Relaxed structures: Rh(111) on Ga2O3(11−20) (corundum structure)

The metal film is strained to fit the substrate, and the learned potential PET-MAD placed it. DFT then relaxed the substrate's upper half and the film's two nearest planes, with the rest of the film rigid.

The substrate's slab alone (48 Ga and 72 O atoms), relaxed in r2SCAN+rVV10:
120
Lattice="0.4756 5.2896 0 -21.8304 0 0 0 0 28.7563" pbc="T T F"
O -17.239 0.122 5.504
O -9.963 0.122 5.504
O -2.686 0.122 5.504
O -21.352 3.567 5.5
O -14.075 3.567 5.5
O -6.798 3.567 5.5
O -18.716 2.652 5.604
O -11.439 2.652 5.604
O -4.162 2.652 5.604
Ga -18.271 4.395 6.149
Ga -10.994 4.395 6.149
Ga -3.717 4.395 6.149
Ga -15.189 4.671 6.34
Ga -7.913 4.671 6.34
Ga -0.636 4.671 6.34
Ga -20.559 2.159 6.355
Ga -13.282 2.159 6.355
Ga -6.005 2.159 6.355
Ga -17.223 1.766 6.456
Ga -9.946 1.766 6.456
Ga -2.669 1.766 6.456
O -15.215 1.364 6.819
O -7.938 1.364 6.819
O -0.661 1.364 6.819
O -19.87 0.319 6.999
O -12.593 0.319 6.999
O -5.316 0.319 6.999
O -16.951 3.519 7.215
O -9.674 3.519 7.215
O -2.397 3.519 7.215
O -19.901 2.706 8.026
O -12.624 2.706 8.026
O -5.347 2.706 8.026
O -17.439 0.899 8.183
O -10.162 0.899 8.183
O -2.886 0.899 8.183
O -14.83 4.521 8.223
O -7.554 4.521 8.223
O -0.277 4.521 8.223
Ga -15.492 1.153 8.789
Ga -8.215 1.153 8.789
Ga -0.938 1.153 8.789
Ga -19.187 1.17 8.854
Ga -11.911 1.17 8.854
Ga -4.634 1.17 8.854
Ga -20.393 4.209 8.942
Ga -13.117 4.209 8.942
Ga -5.84 4.209 8.942
Ga -16.73 4.195 8.963
Ga -9.454 4.195 8.963
Ga -2.177 4.195 8.963
O -21.044 0.803 9.644
O -13.767 0.803 9.644
O -6.49 0.803 9.644
O -18.503 4.487 9.644
O -11.226 4.487 9.644
O -3.949 4.487 9.644
O -16.135 2.645 9.865
O -8.858 2.645 9.865
O -1.581 2.645 9.865
O -8.627 5.284 10.441
O -1.348 5.249 10.502
O -15.907 5.269 10.475
O -4.153 1.839 10.612
O -11.466 1.868 10.645
O -6.272 3.413 10.619
O -18.754 1.86 10.661
O -20.821 3.465 10.701
O -13.53 3.475 10.69
Ga -20.643 1.58 11.329
Ga -13.344 1.593 11.337
Ga -9.673 1.528 11.41
Ga -2.49 1.468 11.415
Ga -4.439 3.727 11.353
Ga -0.758 3.712 11.436
Ga -18.887 3.761 11.392
Ga -11.591 3.775 11.392
Ga -16.976 1.487 11.472
Ga -6.076 1.51 11.453
Ga -15.262 3.761 11.459
Ga -7.952 3.783 11.458
O -15.102 1.813 12.119
O -7.839 1.848 12.142
O -0.587 1.794 12.1
O -17.173 3.451 12.144
O -9.887 3.482 12.116
O -2.653 3.441 12.174
O -4.991 5.251 12.248
O -20.06 0.065 12.274
O -12.714 0.091 12.262
O -5.247 2.638 12.841
O -19.729 2.787 13.022
O -12.413 2.79 13.007
O -17.448 0.755 13.19
O -10.044 0.86 13.238
O -7.603 4.358 13.218
O -2.926 0.831 13.291
O -14.788 4.096 13.355
O -0.317 4.056 13.418
Ga -19.17 1.205 13.835
Ga -20.373 4.53 13.835
Ga -13.02 4.545 13.821
Ga -5.84 4.676 13.822
Ga -11.83 1.23 13.854
Ga -16.998 4.235 13.921
Ga -9.571 4.232 13.873
Ga -2.493 4.384 13.877
Ga -8.185 1.661 14.041
Ga -15.101 2.14 14.013
Ga -0.615 2.124 13.965
Ga -3.935 2.255 14.063
O -21.133 1.039 14.569
O -13.767 1.046 14.568
O -11.277 4.797 14.623
O -4.219 4.055 14.66
O -18.666 4.784 14.683
O -6.72 0.904 14.758
O -2.107 2.756 14.81
O -16.502 2.807 14.914
O -9.189 2.836 14.946

The substrate's slab alone (48 Ga and 72 O atoms), relaxed in r2SCAN+rVV10:
120
Lattice="0.4756 5.2896 0 -21.8304 0 0 0 0 28.7563" pbc="T T F"
O -17.239 0.122 5.504
O -9.963 0.122 5.504
O -2.686 0.122 5.504
O -21.352 3.567 5.5
O -14.075 3.567 5.5
O -6.798 3.567 5.5
O -18.716 2.652 5.604
O -11.439 2.652 5.604
O -4.162 2.652 5.604
Ga -18.271 4.395 6.149
Ga -10.994 4.395 6.149
Ga -3.717 4.395 6.149
Ga -15.189 4.671 6.34
Ga -7.913 4.671 6.34
Ga -0.636 4.671 6.34
Ga -20.559 2.159 6.355
Ga -13.282 2.159 6.355
Ga -6.005 2.159 6.355
Ga -17.223 1.766 6.456
Ga -9.946 1.766 6.456
Ga -2.669 1.766 6.456
O -15.215 1.364 6.819
O -7.938 1.364 6.819
O -0.661 1.364 6.819
O -19.87 0.319 6.999
O -12.593 0.319 6.999
O -5.316 0.319 6.999
O -16.951 3.519 7.215
O -9.674 3.519 7.215
O -2.397 3.519 7.215
O -19.901 2.706 8.026
O -12.624 2.706 8.026
O -5.347 2.706 8.026
O -17.439 0.899 8.183
O -10.162 0.899 8.183
O -2.886 0.899 8.183
O -14.83 4.521 8.223
O -7.554 4.521 8.223
O -0.277 4.521 8.223
Ga -15.492 1.153 8.789
Ga -8.215 1.153 8.789
Ga -0.938 1.153 8.789
Ga -19.187 1.17 8.854
Ga -11.911 1.17 8.854
Ga -4.634 1.17 8.854
Ga -20.393 4.209 8.942
Ga -13.117 4.209 8.942
Ga -5.84 4.209 8.942
Ga -16.73 4.195 8.963
Ga -9.454 4.195 8.963
Ga -2.177 4.195 8.963
O -21.044 0.803 9.644
O -13.767 0.803 9.644
O -6.49 0.803 9.644
O -18.503 4.487 9.644
O -11.226 4.487 9.644
O -3.949 4.487 9.644
O -16.135 2.645 9.865
O -8.858 2.645 9.865
O -1.581 2.645 9.865
O -15.869 5.273 10.443
O -8.592 5.273 10.443
O -1.315 5.273 10.443
O -18.769 1.889 10.677
O -11.492 1.889 10.677
O -4.215 1.889 10.677
O -20.796 3.476 10.724
O -13.519 3.476 10.724
O -6.243 3.476 10.724
Ga -20.645 1.569 11.337
Ga -16.971 1.553 11.321
Ga -13.369 1.569 11.337
Ga -9.694 1.553 11.321
Ga -6.092 1.569 11.337
Ga -2.417 1.553 11.321
Ga -18.948 3.833 11.448
Ga -11.672 3.833 11.448
Ga -4.395 3.833 11.448
Ga -15.254 3.811 11.536
Ga -7.977 3.811 11.536
Ga -0.701 3.811 11.536
O -15.078 1.882 12.066
O -7.801 1.882 12.066
O -0.525 1.882 12.066
O -17.201 3.556 12.11
O -9.924 3.556 12.11
O -2.647 3.556 12.11
O -20.122 0.091 12.275
O -12.845 0.091 12.275
O -5.568 0.091 12.275
O -17.198 0.888 13.072
O -9.921 0.888 13.072
O -2.644 0.888 13.072
O -19.619 3.005 13.341
O -12.343 3.005 13.341
O -5.066 3.005 13.341
O -14.984 4.016 13.488
O -7.708 4.016 13.488
O -0.431 4.016 13.488
Ga -16.981 4.425 13.845
Ga -9.704 4.425 13.845
Ga -2.427 4.425 13.845
Ga -15.42 2.042 13.957
Ga -8.143 2.042 13.957
Ga -0.866 2.042 13.957
Ga -20.29 4.824 13.956
Ga -13.013 4.824 13.956
Ga -5.736 4.824 13.956
Ga -18.499 1.772 14.155
Ga -11.222 1.772 14.155
Ga -3.946 1.772 14.155
O -18.938 0.03 14.709
O -11.661 0.03 14.709
O -4.384 0.03 14.709
O -21.586 0.933 14.795
O -14.309 0.933 14.795
O -7.032 0.933 14.795
O -16.991 2.778 14.797
O -9.715 2.778 14.797
O -2.438 2.778 14.797

The strained film alone (72 Rh atoms), relaxed in r2SCAN+rVV10:
72
Lattice="0.4756 5.2896 0 -21.8304 0 0 0 0 28.7563" pbc="T T F"
Rh -7.892 0.116 17.118
Rh -12.717 0.41 17.118
Rh -17.542 0.704 17.118
Rh -0.536 0.998 17.118
Rh -5.361 1.292 17.118
Rh -10.186 1.586 17.118
Rh -15.011 1.88 17.118
Rh -19.835 2.173 17.118
Rh -2.83 2.467 17.118
Rh -7.655 2.761 17.118
Rh -12.479 3.055 17.118
Rh -17.304 3.349 17.118
Rh -0.299 3.643 17.118
Rh -5.123 3.937 17.118
Rh -9.948 4.231 17.118
Rh -14.773 4.524 17.118
Rh -19.598 4.818 17.118
Rh -2.592 5.112 17.118
Rh -9.471 0.193 19.249
Rh -14.296 0.487 19.249
Rh -19.121 0.781 19.249
Rh -2.115 1.075 19.249
Rh -6.94 1.369 19.249
Rh -11.765 1.662 19.249
Rh -16.589 1.956 19.249
Rh -21.414 2.25 19.249
Rh -4.409 2.544 19.249
Rh -9.233 2.838 19.249
Rh -14.058 3.132 19.249
Rh -18.883 3.426 19.249
Rh -1.877 3.72 19.249
Rh -6.702 4.013 19.249
Rh -11.527 4.307 19.249
Rh -16.352 4.601 19.249
Rh -21.176 4.895 19.249
Rh -4.171 5.189 19.249
Rh -11.05 0.27 21.385
Rh -15.874 0.564 21.385
Rh -20.699 0.858 21.385
Rh -3.694 1.152 21.385
Rh -8.518 1.446 21.385
Rh -13.343 1.74 21.385
Rh -18.168 2.033 21.385
Rh -1.162 2.327 21.385
Rh -5.987 2.621 21.385
Rh -10.812 2.915 21.385
Rh -15.637 3.209 21.385
Rh -20.461 3.503 21.385
Rh -3.456 3.797 21.385
Rh -8.281 4.09 21.385
Rh -13.105 4.384 21.385
Rh -17.93 4.678 21.385
Rh -0.925 4.972 21.385
Rh -5.749 5.266 21.385
Rh -7.833 0.074 23.572
Rh -12.658 0.368 23.572
Rh -17.483 0.662 23.572
Rh -0.477 0.956 23.572
Rh -5.302 1.25 23.572
Rh -10.127 1.544 23.572
Rh -14.951 1.837 23.572
Rh -19.776 2.131 23.572
Rh -2.771 2.425 23.572
Rh -7.595 2.719 23.572
Rh -12.42 3.013 23.572
Rh -17.245 3.307 23.572
Rh -0.239 3.601 23.572
Rh -5.064 3.895 23.572
Rh -9.889 4.189 23.572
Rh -14.714 4.482 23.572
Rh -19.538 4.776 23.572
Rh -2.533 5.07 23.572
